Relaxed point defects in Bi4GeS7 (P-3m1)

Each is one defect in a periodic cell, named by the atoms that it adds and removes. Nearby atoms may have rearranged, and its site needn't be the most stable one. Unless it was free, the lattice is the bulk crystal's, which may come from another functional.

One Ge vacancy (Bi28Ge6S49, charge +1, atomic moments summing to 0.7 μB), loosely relaxed in r2SCAN+rVV10:
83
Lattice="7.9678 6.9003 0 9.9598 -3.4502 0 1.992 3.4502 -21.8747" pbc="T T T"
Ge 5.909 3.8 -21.794
Ge 13.943 3.412 -21.668
S 9.452 0.848 -20.714
S 10.002 7.949 -20.473
S 12.014 4.488 -20.409
S 4.042 4.734 -20.391
S 13.883 8.135 -20.443
S 15.891 4.429 -20.285
S 7.772 4.569 -20.279
Bi 9.925 5.767 -18.568
Bi 7.907 2.288 -18.472
Bi 11.86 2.315 -18.478
Bi 5.948 5.711 -18.491
Bi 13.928 5.7 -18.533
Bi 17.863 5.677 -18.545
Bi 3.877 2.331 -18.402
S 9.91 3.41 -17.055
S 13.711 3.434 -17.069
S 15.934 6.745 -17.075
S 8.042 6.889 -17.079
S 11.889 6.886 -17.102
S 11.902 -0.044 -17.018
S 5.907 3.31 -17.015
S 5.982 1.11 -14.275
S 9.961 1.122 -14.279
S 13.943 1.129 -14.276
S 7.966 4.58 -14.277
S 11.94 4.591 -14.26
S 15.93 4.56 -14.28
S 9.963 8.029 -14.266
Bi 3.987 2.268 -12.817
Bi 7.968 2.267 -12.824
Bi 11.952 2.27 -12.815
Bi 5.972 5.717 -12.814
Bi 9.958 5.721 -12.808
Bi 13.942 5.716 -12.81
Bi 17.925 5.72 -12.822
S 11.958 -0.037 -10.95
S 7.974 -0.035 -10.935
S 5.989 3.407 -10.943
S 9.969 3.414 -10.941
S 13.94 3.417 -10.939
S 7.955 6.87 -10.933
S 11.959 6.861 -10.94
Bi 1.996 1.111 -9.07
Bi 5.983 1.112 -9.063
Bi 9.971 1.113 -9.065
Bi 13.957 1.115 -9.069
Bi 7.977 4.562 -9.068
Bi 15.942 4.564 -9.056
Bi 11.961 4.562 -9.049
S 9.964 -1.198 -7.618
S 7.979 2.245 -7.608
S 11.976 2.247 -7.605
S 3.983 2.258 -7.616
S 5.996 5.7 -7.607
S 9.961 5.707 -7.607
S 13.945 5.717 -7.585
S 5.985 3.445 -4.889
S 10.074 3.421 -4.902
S 11.923 -0.028 -4.798
S 3.903 0.099 -4.8
S 14.125 3.516 -4.814
S 8.024 6.969 -4.77
S 8.102 0 -4.73
Bi 10.028 1.157 -3.402
Bi 5.962 1.275 -3.448
Bi 14.101 1.272 -3.363
Bi 8.066 4.626 -3.408
Bi 11.942 4.64 -3.43
Bi 1.995 1.238 -3.31
Bi 16.028 4.586 -3.258
S 16.07 2.092 -1.603
S 9.973 5.625 -1.579
S 5.942 -1.055 -1.47
S 4.1 2.351 -1.481
S 9.908 -0.987 -1.408
S 7.911 2.285 -1.445
S 12.526 2.593 -1.214
Ge 8.156 0.065 -0.104
Ge 6.037 3.592 -0.119
Ge 9.816 3.693 -0.066
Ge 13.561 4.159 -0.01

Bi in place of one S atom (Bi29Ge7S48, charge -1), loosely relaxed in r2SCAN+rVV10:
84
Lattice="7.9678 6.9003 0 9.9598 -3.4502 0 1.992 3.4502 -21.8747" pbc="T T T"
Ge 5.979 3.439 -21.855
Ge 13.939 3.45 -21.86
Ge 9.963 3.457 -21.853
Ge 7.957 6.891 -21.855
Ge 11.954 6.907 -21.857
Ge 15.934 6.892 -21.863
Ge 11.951 0.003 -21.835
S 9.973 1.138 -20.381
S 3.973 4.586 -20.378
S 7.967 4.588 -20.381
S 11.943 4.583 -20.379
S 15.943 4.588 -20.376
S 9.961 8.042 -20.377
S 13.933 8.042 -20.38
Bi 3.985 2.285 -18.474
Bi 7.969 2.287 -18.477
Bi 11.953 2.288 -18.471
Bi 5.976 5.742 -18.472
Bi 9.961 5.738 -18.473
Bi 13.944 5.739 -18.478
Bi 17.93 5.741 -18.473
S 11.957 -0.025 -17.03
S 5.983 3.428 -17.034
S 9.952 3.424 -17.032
S 13.947 3.434 -17.028
S 7.968 6.879 -17.03
S 11.954 6.872 -17.031
S 15.932 6.879 -17.032
S 9.996 1.135 -14.319
S 5.967 1.178 -14.313
S 13.952 1.204 -14.315
S 7.962 4.62 -14.31
S 11.908 4.594 -14.318
S 15.941 4.625 -14.31
S 9.965 8.075 -14.31
Bi 3.976 2.305 -12.833
Bi 7.958 2.309 -12.844
Bi 11.948 2.306 -12.833
Bi 9.975 5.745 -12.846
Bi 5.963 5.754 -12.846
Bi 13.944 5.758 -12.836
Bi 17.931 5.777 -12.847
S 7.893 -0.053 -11.062
S 6.073 3.432 -11.058
S 11.933 6.978 -11.056
S 11.944 0.018 -10.983
S 9.966 3.456 -10.998
S 13.94 3.457 -11.003
S 7.971 6.898 -10.959
Bi 5.976 1.152 -9.159
Bi 1.991 1.16 -9.145
Bi 7.976 4.593 -9.138
Bi 15.926 4.596 -9.143
Bi 9.953 1.149 -9.029
Bi 13.945 1.144 -9.025
Bi 11.95 4.599 -9.049
S 9.943 -1.216 -7.653
S 9.942 5.782 -7.654
S 13.966 5.784 -7.655
S 4.008 2.243 -7.648
S 7.908 2.288 -7.641
S 6.025 5.747 -7.648
Bi 11.948 2.298 -7.09
S 3.98 0.009 -4.827
S 7.98 0.024 -4.829
S 11.946 -0.01 -4.802
S 5.968 3.477 -4.829
S 9.925 3.488 -4.799
S 13.982 3.491 -4.797
S 7.967 6.919 -4.819
Bi 1.992 1.13 -3.353
Bi 5.975 1.158 -3.386
Bi 7.937 4.621 -3.354
Bi 11.954 4.621 -3.351
Bi 15.961 4.624 -3.35
Bi 13.954 1.148 -3.346
Bi 9.942 1.153 -3.347
S 5.967 -1.136 -1.475
S 9.983 -1.127 -1.46
S 3.995 2.313 -1.473
S 7.963 2.304 -1.472
S 11.961 2.309 -1.467
S 15.911 2.318 -1.464
S 9.968 5.743 -1.464

Bi in place of one S atom (Bi29Ge7S48, charge +1), loosely relaxed in r2SCAN+rVV10:
84
Lattice="7.9678 6.9003 0 9.9598 -3.4502 0 1.992 3.4502 -21.8747" pbc="T T T"
Ge 19.69 6.724 -21.872
Ge 5.905 3.458 -21.759
Ge 13.957 3.499 -21.701
S 9.886 1.084 -20.423
S 7.84 4.539 -20.406
S 12.009 4.541 -20.38
S 15.787 4.5 -20.402
S 4.021 4.603 -20.368
S 9.908 8.033 -20.39
S 13.901 8.041 -20.404
Bi 3.92 2.262 -18.499
Bi 11.899 2.278 -18.507
Bi 5.913 5.683 -18.47
Bi 9.91 5.712 -18.489
Bi 13.881 5.698 -18.475
Bi 7.909 2.237 -18.448
Bi 17.896 5.696 -18.447
S 11.873 6.855 -17.059
S 11.899 -0.055 -17.049
S 5.927 3.377 -17.025
S 9.935 3.413 -17.046
S 13.865 3.398 -17.041
S 7.981 6.854 -17.031
S 15.92 6.854 -17.017
S 6.068 1.219 -14.298
S 10.13 1.221 -14.3
S 14.052 1.266 -14.281
S 8.079 4.704 -14.293
S 12.075 4.708 -14.274
S 16.019 4.683 -14.278
S 10.07 8.115 -14.301
Bi 8.061 2.419 -12.873
Bi 18.073 5.827 -12.885
Bi 12.071 2.346 -12.815
Bi 4.101 2.364 -12.827
Bi 6.052 5.828 -12.799
Bi 10.055 5.832 -12.813
Bi 14.007 5.804 -12.849
S 12.042 0.085 -10.976
S 6.167 3.473 -11.037
S 10.041 3.512 -10.969
S 12.048 7.045 -11.012
S 8.165 0.092 -10.888
S 14.078 3.539 -10.938
S 8.061 6.968 -10.936
Bi 9.908 1.132 -9.25
Bi 2.068 1.21 -9.126
Bi 6.001 1.217 -9.091
Bi 8.076 4.646 -9.133
Bi 14.071 1.202 -8.967
Bi 15.999 4.606 -9.048
Bi 12.039 4.666 -8.97
S 10.049 -1.072 -7.672
S 8.056 2.308 -7.685
S 4.082 2.302 -7.602
S 6.115 5.78 -7.581
S 10.018 5.843 -7.631
S 14.032 5.833 -7.599
Bi 12.022 2.303 -6.928
S 13.641 3.308 -5.09
S 7.98 0.01 -4.868
S 3.874 -0.012 -4.82
S 5.877 3.423 -4.838
S 9.825 3.469 -4.791
S 7.982 6.919 -4.823
S 11.894 -0.1 -4.744
Bi 15.932 4.621 -3.467
Bi 5.899 1.127 -3.408
Bi 13.838 1.074 -3.373
Bi 11.801 4.555 -3.38
Bi 1.946 1.053 -3.299
Bi 9.867 1.12 -3.322
Bi 7.842 4.579 -3.335
S 9.64 -1.268 -1.658
S 5.963 -1.208 -1.491
S 4.047 2.306 -1.536
S 7.885 2.283 -1.506
S 11.893 2.329 -1.491
S 15.892 2.293 -1.464
S 9.884 5.636 -1.517
Ge 7.798 -0.179 -0.06
Ge 5.911 3.323 -0.041
Ge 9.927 3.421 -0.022
Ge 13.84 3.492 -0.032

Bi in place of one S atom (Bi29Ge7S48, charge +3), loosely relaxed in r2SCAN+rVV10:
84
Lattice="7.9678 6.9003 0 9.9598 -3.4502 0 1.992 3.4502 -21.8747" pbc="T T T"
Ge 11.761 0.098 -21.854
Ge 8.009 6.934 -21.807
Ge 11.779 6.868 -21.85
Ge 6.041 3.622 -21.747
Ge 15.744 7.024 -21.705
Ge 13.856 3.528 -21.64
S 9.873 1.158 -20.392
S 7.827 4.62 -20.368
S 11.975 4.619 -20.35
S 15.805 4.627 -20.354
S 9.854 8.027 -20.358
S 3.966 4.711 -20.344
S 13.982 8.071 -20.349
Bi 3.917 2.336 -18.48
Bi 7.918 2.316 -18.408
Bi 11.891 2.337 -18.425
Bi 5.896 5.773 -18.431
Bi 9.919 5.783 -18.41
Bi 13.898 5.781 -18.425
Bi 17.88 5.752 -18.428
S 11.926 -0.015 -17.019
S 5.89 3.427 -17.011
S 9.93 3.475 -16.97
S 13.87 3.463 -16.99
S 7.948 6.911 -16.993
S 11.868 6.947 -17.01
S 15.913 6.907 -16.983
S 6 1.122 -14.359
S 10.026 1.119 -14.401
S 4.035 4.585 -14.371
S 7.999 4.605 -14.364
S 12.02 4.642 -14.35
S 15.968 4.603 -14.38
S 9.987 8.009 -14.339
Bi 8.017 2.297 -12.957
Bi 11.994 2.276 -12.999
Bi 6.037 5.731 -12.954
Bi 4.027 2.23 -12.913
Bi 13.987 5.747 -12.9
Bi 17.958 5.713 -12.949
Bi 10.018 5.741 -12.846
S 11.952 -0.017 -11.079
S 6.084 3.372 -11.077
S 9.995 3.399 -10.988
S 13.965 3.473 -11.038
S 11.993 6.839 -11.021
S 8.023 6.87 -11.02
S 8.079 0.035 -10.925
Bi 13.96 1.135 -9.625
Bi 2.02 1.061 -9.165
Bi 10.104 1.123 -9.152
Bi 8.091 4.496 -9.183
Bi 6.082 1.075 -9.146
Bi 12.038 4.436 -9.13
Bi 16.009 4.613 -9.115
S 4.032 2.328 -7.818
S 5.975 5.67 -7.803
S 10.031 -1.181 -7.69
S 8.069 2.213 -7.712
S 10.046 5.674 -7.727
S 13.988 5.681 -7.679
Bi 13.751 1.288 -6.37
S 3.873 0.041 -4.818
S 7.923 0.069 -4.834
S 9.922 3.493 -4.848
S 5.661 3.605 -4.766
S 7.95 6.989 -4.836
S 11.92 0.116 -4.671
S 13.818 3.439 -4.739
Bi 5.836 1.151 -3.379
Bi 7.889 4.722 -3.378
Bi 15.931 4.696 -3.378
Bi 1.946 1.131 -3.306
Bi 9.82 1.268 -3.342
Bi 11.778 4.63 -3.312
Bi 13.835 1.218 -2.897
S 9.778 5.747 -1.603
S 9.757 -1.165 -1.484
S 5.954 -1.021 -1.502
S 3.994 2.28 -1.479
S 15.995 2.324 -1.478
S 7.926 2.367 -1.447
S 11.787 2.431 -1.421
Ge 7.875 -0.066 -0.049

Bi in place of one S atom (Bi29Ge7S48, atomic moments summing to 0.7 μB), loosely relaxed in r2SCAN+rVV10:
84
Lattice="7.9678 6.9003 0 9.9598 -3.4502 0 1.992 3.4502 -21.8747" pbc="T T T"
Ge 19.703 6.735 -21.868
Ge 5.927 3.515 -21.717
Ge 13.938 3.545 -21.655
S 9.933 1.108 -20.386
S 15.792 4.534 -20.365
S 7.802 4.582 -20.379
S 9.967 8.076 -20.359
S 13.925 8.069 -20.375
S 12.072 4.538 -20.34
S 4.059 4.626 -20.34
Bi 3.926 2.282 -18.487
Bi 7.923 2.255 -18.451
Bi 11.91 2.3 -18.487
Bi 9.925 5.732 -18.486
Bi 13.898 5.709 -18.453
Bi 17.909 5.717 -18.45
Bi 5.926 5.703 -18.438
S 11.865 6.862 -17.05
S 11.908 -0.053 -17.031
S 5.963 3.391 -17.007
S 9.945 3.437 -17.038
S 13.869 3.424 -17.007
S 8.024 6.867 -17.021
S 15.956 6.875 -17.007
S 6.033 1.19 -14.333
S 10.105 1.171 -14.332
S 14.017 1.254 -14.326
S 8.043 4.662 -14.326
S 12.018 4.679 -14.296
S 15.987 4.667 -14.319
S 10.028 8.09 -14.318
Bi 4.067 2.327 -12.857
Bi 8.018 2.366 -12.886
Bi 6.021 5.794 -12.862
Bi 10.029 5.793 -12.852
Bi 14.003 5.792 -12.861
Bi 18.02 5.809 -12.89
Bi 12.033 2.327 -12.848
S 6.128 3.45 -11.087
S 11.998 7.014 -11.059
S 8.047 0.024 -10.973
S 12.006 0.056 -11.007
S 10.007 3.473 -11.001
S 14.026 3.488 -10.989
S 8.022 6.929 -10.948
Bi 2.046 1.193 -9.155
Bi 9.949 1.153 -9.166
Bi 8.048 4.629 -9.152
Bi 5.998 1.183 -9.128
Bi 12.009 4.625 -9.05
Bi 15.976 4.602 -9.112
Bi 14.031 1.183 -9.021
S 10.01 -1.133 -7.693
S 8.005 2.278 -7.696
S 10.007 5.799 -7.672
S 4.054 2.292 -7.645
S 6.077 5.761 -7.624
S 13.993 5.799 -7.641
Bi 11.977 2.272 -7.022
S 13.785 3.401 -4.883
S 3.885 0.027 -4.8
S 7.996 0.022 -4.842
S 9.901 3.445 -4.791
S 5.891 3.458 -4.825
S 8.013 6.929 -4.799
S 11.913 -0.054 -4.742
Bi 5.923 1.162 -3.403
Bi 11.859 4.576 -3.351
Bi 15.91 4.599 -3.421
Bi 1.948 1.092 -3.297
Bi 9.873 1.107 -3.292
Bi 13.879 1.126 -3.334
Bi 7.902 4.583 -3.331
S 6.026 -1.196 -1.477
S 9.72 -1.192 -1.545
S 4.119 2.295 -1.497
S 7.911 2.305 -1.479
S 15.915 2.322 -1.455
S 11.932 2.373 -1.458
S 9.854 5.635 -1.466
Ge 7.897 -0.237 -0.095
Ge 5.886 3.27 -0.048
Ge 9.902 3.517 -0.023
Ge 13.813 3.497 -0.008

Bi in place of one S atom (Bi29Ge7S48, charge +2, atomic moments summing to 0.7 μB), loosely relaxed in r2SCAN+rVV10:
84
Lattice="7.9678 6.9003 0 9.9598 -3.4502 0 1.992 3.4502 -21.8747" pbc="T T T"
Ge 7.872 6.781 -21.87
Ge 19.642 6.731 -21.815
Ge 5.982 3.498 -21.727
Ge 13.974 3.447 -21.647
S 9.956 1.081 -20.421
S 12.024 4.451 -20.374
S 15.82 4.463 -20.381
S 7.87 4.561 -20.396
S 9.905 8.084 -20.38
S 14.004 8.088 -20.392
S 4.081 4.632 -20.333
Bi 3.928 2.281 -18.477
Bi 11.926 2.297 -18.481
Bi 9.951 5.721 -18.464
Bi 13.92 5.711 -18.466
Bi 7.924 2.252 -18.416
Bi 5.939 5.705 -18.429
Bi 17.927 5.697 -18.418
S 11.917 6.867 -17.05
S 11.933 -0.073 -17.013
S 5.948 3.367 -17.001
S 9.975 3.447 -17.019
S 13.905 3.435 -17.016
S 8.039 6.86 -17.003
S 15.917 6.857 -17.002
S 6.034 1.188 -14.276
S 10.034 1.229 -14.273
S 14.002 1.244 -14.271
S 8.033 4.672 -14.275
S 12.034 4.692 -14.273
S 15.987 4.665 -14.279
S 10.019 8.103 -14.282
Bi 8.026 2.398 -12.861
Bi 18.012 5.797 -12.863
Bi 4.044 2.334 -12.812
Bi 12.028 2.339 -12.81
Bi 6.006 5.825 -12.808
Bi 10.023 5.815 -12.796
Bi 13.97 5.793 -12.848
S 12.025 0.06 -10.986
S 9.999 3.496 -10.959
S 12.017 7.007 -10.988
S 8.093 0.072 -10.875
S 6.025 3.51 -10.926
S 14.031 3.492 -10.918
S 8.028 6.95 -10.927
Bi 9.892 1.107 -9.258
Bi 2.049 1.188 -9.112
Bi 5.981 1.187 -9.051
Bi 14.054 1.184 -9.077
Bi 8.068 4.629 -9.11
Bi 12.026 4.631 -8.973
Bi 15.987 4.596 -9.033
S 10.027 -1.096 -7.657
S 8.052 2.29 -7.666
S 4.047 2.341 -7.619
S 6.058 5.739 -7.619
S 10.016 5.816 -7.62
S 13.995 5.796 -7.584
Bi 11.898 2.336 -6.739
S 13.695 3.257 -5.122
S 7.992 0.022 -4.88
S 9.92 3.453 -4.857
S 3.901 0.036 -4.82
S 5.888 3.443 -4.837
S 8.008 6.937 -4.802
S 11.935 -0.122 -4.729
Bi 5.912 1.157 -3.424
Bi 11.861 4.575 -3.366
Bi 15.949 4.652 -3.432
Bi 1.975 1.052 -3.269
Bi 9.869 1.11 -3.323
Bi 13.858 1.077 -3.344
Bi 7.855 4.619 -3.342
S 9.66 -1.218 -1.653
S 9.949 5.561 -1.558
S 5.974 -1.199 -1.488
S 4.104 2.304 -1.523
S 7.974 2.305 -1.488
S 15.984 2.278 -1.523
S 11.894 2.378 -1.502
Ge 9.89 3.441 -0.131
Ge 7.902 -0.122 -0.022
Ge 13.76 3.601 -0.026

One interstitial Bi atom (Bi29Ge7S49, charge +3), loosely relaxed in r2SCAN+rVV10:
85
Lattice="7.9678 6.9003 0 9.9598 -3.4502 0 1.992 3.4502 -21.8747" pbc="T T T"
S 3.933 4.536 -20.513
S 8.039 4.545 -20.525
S 11.905 4.595 -20.467
S 15.948 4.656 -20.506
S 13.953 8.02 -20.485
S 10.018 8.062 -20.474
S 9.972 1.154 -20.399
Bi 5.993 5.736 -19.107
Bi 11.924 2.219 -18.631
Bi 3.908 2.271 -18.585
Bi 8.053 2.296 -18.618
Bi 10.046 5.669 -18.608
Bi 13.98 5.833 -18.602
Bi 17.892 5.803 -18.625
S 14.03 3.412 -17.278
S 7.907 6.835 -17.271
S 5.98 3.501 -17.231
S 11.939 -0.034 -17.122
S 9.989 3.417 -17.126
S 11.964 6.865 -17.128
S 15.947 6.897 -17.125
Bi 5.977 5.747 -15.678
S 5.966 1.135 -14.157
S 11.913 4.626 -14.154
S 9.964 8.08 -14.162
S 9.948 1.169 -14.141
S 13.966 1.205 -14.013
S 7.904 4.62 -14.007
S 15.932 4.562 -14.03
Bi 7.941 2.208 -12.657
Bi 3.989 2.255 -12.686
Bi 11.859 2.358 -12.656
Bi 9.986 5.803 -12.677
Bi 13.872 5.767 -12.681
Bi 17.995 5.786 -12.667
Bi 5.956 5.755 -12.233
S 11.939 6.902 -10.851
S 7.947 -0.013 -10.814
S 11.943 -0.006 -10.824
S 5.959 3.415 -10.755
S 9.948 3.463 -10.823
S 13.903 3.473 -10.744
S 7.982 6.92 -10.749
Bi 9.947 1.149 -8.97
Bi 5.978 1.123 -8.882
Bi 13.916 1.141 -8.866
Bi 1.991 1.173 -8.883
Bi 7.969 4.591 -8.87
Bi 11.914 4.602 -8.884
Bi 15.923 4.614 -8.866
S 9.97 -1.138 -7.472
S 7.961 2.262 -7.474
S 11.916 2.303 -7.471
S 5.966 5.729 -7.46
S 3.987 2.285 -7.442
S 13.917 5.726 -7.442
S 9.94 5.758 -7.442
S 3.991 0.016 -4.91
S 7.967 0.006 -4.904
S 11.953 0.02 -4.917
S 5.989 3.451 -4.916
S 9.965 3.46 -4.932
S 13.968 3.482 -4.907
S 7.957 6.934 -4.907
Bi 5.973 1.15 -3.469
Bi 1.992 1.171 -3.483
Bi 9.961 1.154 -3.497
Bi 13.962 1.15 -3.475
Bi 7.97 4.601 -3.501
Bi 11.965 4.599 -3.504
Bi 15.943 4.605 -3.457
S 5.939 -1.154 -1.57
S 10.009 -1.107 -1.572
S 3.989 2.338 -1.563
S 7.965 2.312 -1.557
S 11.987 2.294 -1.559
S 15.956 2.269 -1.583
S 9.962 5.757 -1.549
Ge 4.007 -0.093 -0.184
Ge 11.923 0.002 -0.218
Ge 13.837 3.446 -0.152
Ge 6.022 3.483 -0.215
Ge 8.037 0.058 -0.114
Ge 9.941 3.458 -0.061
Ge 8.039 6.801 -0.136

One interstitial Bi atom (Bi29Ge7S49, charge +1), loosely relaxed in r2SCAN+rVV10:
85
Lattice="7.9678 6.9003 0 9.9598 -3.4502 0 1.992 3.4502 -21.8747" pbc="T T T"
Ge 12.088 6.788 -21.87
Ge 9.933 10.192 -21.871
S 9.941 1.036 -20.493
S 3.532 4.464 -20.512
S 12.026 4.6 -20.503
S 13.865 7.924 -20.512
S 9.981 7.986 -20.511
S 8.342 4.588 -20.385
S 16.019 4.561 -20.39
Bi 5.992 5.448 -19.459
Bi 3.952 2.199 -18.605
Bi 8.045 2.16 -18.628
Bi 17.993 5.686 -18.552
Bi 11.884 2.211 -18.546
Bi 13.983 5.703 -18.533
Bi 10.071 5.663 -18.449
S 5.996 3.282 -17.254
S 12.009 -0.008 -17.101
S 9.826 3.348 -17.072
S 16.013 6.809 -17.104
S 12.084 6.919 -17.077
S 13.574 3.584 -16.954
S 8.46 7.079 -16.894
Bi 6.047 5.897 -16.454
S 5.958 1.192 -14.234
S 9.946 1.183 -14.233
S 13.94 1.209 -14.181
S 7.935 4.647 -14.172
S 15.923 4.611 -14.211
S 11.883 4.669 -14.214
S 9.974 8.118 -14.181
Bi 7.947 2.305 -12.779
Bi 11.907 2.347 -12.775
Bi 13.896 5.805 -12.791
Bi 17.935 5.804 -12.761
Bi 3.974 2.333 -12.749
Bi 9.949 5.798 -12.732
Bi 5.946 5.777 -12.619
S 7.936 0.019 -10.895
S 11.924 0.027 -10.909
S 5.981 3.484 -10.873
S 9.942 3.467 -10.894
S 13.917 3.479 -10.888
S 7.932 6.935 -10.859
S 11.95 6.921 -10.911
Bi 1.977 1.176 -9.003
Bi 5.961 1.155 -9
Bi 9.935 1.164 -9.035
Bi 13.923 1.166 -8.998
Bi 7.953 4.617 -9.003
Bi 11.922 4.625 -9.01
Bi 15.909 4.624 -9.014
S 9.948 -1.152 -7.575
S 7.954 2.289 -7.565
S 11.925 2.315 -7.567
S 5.951 5.749 -7.566
S 9.943 5.774 -7.558
S 13.908 5.757 -7.557
S 3.971 2.31 -7.549
S 11.899 -0.045 -4.961
S 7.968 -0.094 -4.917
S 3.965 -0.044 -4.927
S 6.036 3.435 -4.912
S 13.976 3.424 -4.91
S 9.934 3.476 -4.936
S 7.93 6.858 -4.895
Bi 2.012 1.122 -3.479
Bi 5.969 1.09 -3.453
Bi 9.968 1.079 -3.523
Bi 13.952 1.057 -3.469
Bi 7.975 4.539 -3.478
Bi 15.925 4.524 -3.489
Bi 11.948 4.562 -3.505
S 10.003 -1.077 -1.597
S 4.001 2.221 -1.615
S 7.9 2.208 -1.603
S 11.971 2.192 -1.587
S 15.78 2.15 -1.606
S 10.102 5.785 -1.56
S 5.919 -1.15 -1.532
Ge 3.973 -0.222 -0.262
Ge 11.787 -0.048 -0.19
Ge 6.112 3.356 -0.212
Ge 8.004 -0.032 -0.136
Ge 13.97 3.184 -0.1

One interstitial Ge atom (Bi28Ge8S49, charge +2), relaxed in r2SCAN+rVV10:
85
Lattice="7.9678 6.9003 0 9.9598 -3.4502 0 1.992 3.4502 -21.8747" pbc="T T T"
Ge 10 3.575 -21.822
Ge 11.908 6.927 -21.831
S 3.799 4.481 -20.402
S 8.154 4.493 -20.418
S 11.86 4.627 -20.394
S 15.966 4.79 -20.402
S 13.943 7.984 -20.441
S 10.065 8.076 -20.413
S 9.98 1.171 -20.304
Bi 5.992 5.749 -19
Bi 11.928 2.208 -18.539
Bi 3.927 2.28 -18.476
Bi 8.053 2.315 -18.544
Bi 10.031 5.673 -18.496
Bi 13.984 5.814 -18.495
Bi 17.881 5.815 -18.548
S 14.141 3.352 -17.231
S 5.987 3.646 -17.19
S 7.782 6.785 -17.236
S 11.961 -0.021 -17.02
S 9.952 3.423 -17.022
S 11.973 6.862 -17.007
S 15.955 6.885 -17.028
Ge 5.985 5.747 -15.715
S 5.962 1.157 -14.225
S 9.947 1.167 -14.216
S 11.929 4.614 -14.221
S 9.944 8.067 -14.226
S 13.986 1.211 -14.113
S 15.921 4.533 -14.124
S 7.883 4.64 -14.112
Bi 3.973 2.277 -12.753
Bi 13.893 5.77 -12.753
Bi 7.947 2.251 -12.735
Bi 11.892 2.328 -12.732
Bi 9.97 5.778 -12.748
Bi 17.95 5.772 -12.744
Bi 5.953 5.752 -12.418
S 7.947 -0.002 -10.877
S 11.934 -0.013 -10.886
S 9.949 3.456 -10.887
S 11.936 6.901 -10.909
S 5.961 3.406 -10.841
S 13.892 3.472 -10.833
S 7.986 6.919 -10.835
Bi 5.972 1.122 -8.97
Bi 9.944 1.144 -9.02
Bi 13.915 1.14 -8.967
Bi 1.989 1.163 -8.968
Bi 7.962 4.582 -8.964
Bi 11.914 4.602 -8.966
Bi 15.924 4.608 -8.967
S 9.953 -1.151 -7.551
S 3.979 2.286 -7.524
S 7.959 2.263 -7.546
S 11.929 2.293 -7.544
S 5.96 5.727 -7.549
S 9.934 5.747 -7.522
S 13.924 5.726 -7.53
S 4.01 -0.001 -4.898
S 7.977 -0.029 -4.854
S 11.91 0.018 -4.905
S 6.016 3.457 -4.901
S 9.959 3.452 -4.91
S 14.012 3.516 -4.854
S 7.915 6.951 -4.859
Bi 13.979 1.142 -3.454
Bi 1.989 1.188 -3.459
Bi 9.968 1.156 -3.467
Bi 7.972 4.587 -3.473
Bi 11.968 4.619 -3.477
Bi 5.965 1.138 -3.438
Bi 15.95 4.608 -3.402
S 5.848 -1.106 -1.555
S 10.139 -1.087 -1.553
S 15.904 2.171 -1.581
S 3.989 2.35 -1.556
S 12.006 2.239 -1.526
S 7.915 2.349 -1.518
S 10.013 5.78 -1.501
Ge 4.038 -0.166 -0.164
Ge 11.932 -0.004 -0.238
Ge 6.02 3.53 -0.228
Ge 13.806 3.354 -0.044
Ge 8.128 6.828 -0.01

One interstitial Ge atom (Bi28Ge8S49, charge +4), loosely relaxed in r2SCAN+rVV10:
85
Lattice="7.9678 6.9003 0 9.9598 -3.4502 0 1.992 3.4502 -21.8747" pbc="T T T"
S 3.978 4.593 -20.522
S 7.959 4.577 -20.466
S 11.976 4.559 -20.462
S 9.968 8.079 -20.459
S 9.851 1.188 -20.301
S 16.049 4.629 -20.302
S 13.941 7.937 -20.312
Bi 3.956 2.223 -18.736
Bi 11.917 2.339 -18.748
Bi 6.078 5.738 -18.744
Bi 8.122 2.236 -18.595
Bi 17.815 5.647 -18.6
Bi 13.928 5.893 -18.607
Bi 9.976 5.739 -18.511
S 10.039 3.425 -17.122
S 7.938 6.813 -17.122
S 11.937 6.942 -17.117
S 15.935 6.878 -17.106
S 12.113 0.099 -16.986
S 13.964 3.223 -17.01
S 5.773 3.508 -16.974
Ge 3.976 4.586 -16.185
S 5.927 1.122 -14.189
S 9.924 1.216 -14.193
S 7.936 4.631 -14.208
S 11.931 4.59 -14.207
S 15.973 4.606 -14.2
S 9.971 8.073 -14.208
S 13.93 1.168 -14.02
Bi 7.888 2.301 -12.754
Bi 13.962 5.702 -12.755
Bi 9.947 5.759 -12.809
Bi 17.939 5.808 -12.759
Bi 3.969 2.123 -12.6
Bi 11.764 2.4 -12.602
Bi 6.13 5.854 -12.609
S 7.956 0 -10.87
S 9.938 3.455 -10.892
S 7.958 6.914 -10.897
S 11.944 6.892 -10.894
S 11.936 0.004 -10.843
S 5.962 3.453 -10.844
S 13.93 3.451 -10.84
Bi 9.944 1.132 -8.994
Bi 13.93 1.146 -9.017
Bi 5.982 1.152 -8.996
Bi 15.912 4.612 -8.998
Bi 1.995 1.162 -8.944
Bi 7.933 4.604 -8.944
Bi 11.948 4.577 -8.945
S 9.954 -1.152 -7.537
S 3.969 2.284 -7.539
S 7.947 2.295 -7.532
S 11.94 2.291 -7.536
S 5.967 5.738 -7.539
S 9.949 5.742 -7.521
S 13.936 5.736 -7.535
S 3.986 0.026 -4.941
S 7.986 0.002 -4.946
S 11.961 0.015 -4.933
S 5.965 3.465 -4.934
S 9.968 3.49 -4.946
S 13.958 3.471 -4.928
S 7.973 6.922 -4.936
Bi 5.976 1.15 -3.54
Bi 2.001 1.167 -3.525
Bi 9.978 1.159 -3.537
Bi 13.963 1.161 -3.502
Bi 7.98 4.621 -3.54
Bi 11.963 4.604 -3.518
Bi 15.939 4.615 -3.512
S 11.958 2.36 -1.553
S 5.996 -1.167 -1.538
S 9.998 -1.071 -1.543
S 4.041 2.262 -1.541
S 7.979 2.305 -1.533
S 15.905 2.295 -1.54
S 9.922 5.736 -1.521
Ge 4.07 0.134 -0.163
Ge 7.983 0.072 -0.172
Ge 6.022 3.44 -0.176
Ge 9.953 3.42 -0.188
Ge 13.957 3.443 -0.24
Ge 11.794 -0.064 -0.139
Ge 8.115 6.77 -0.137
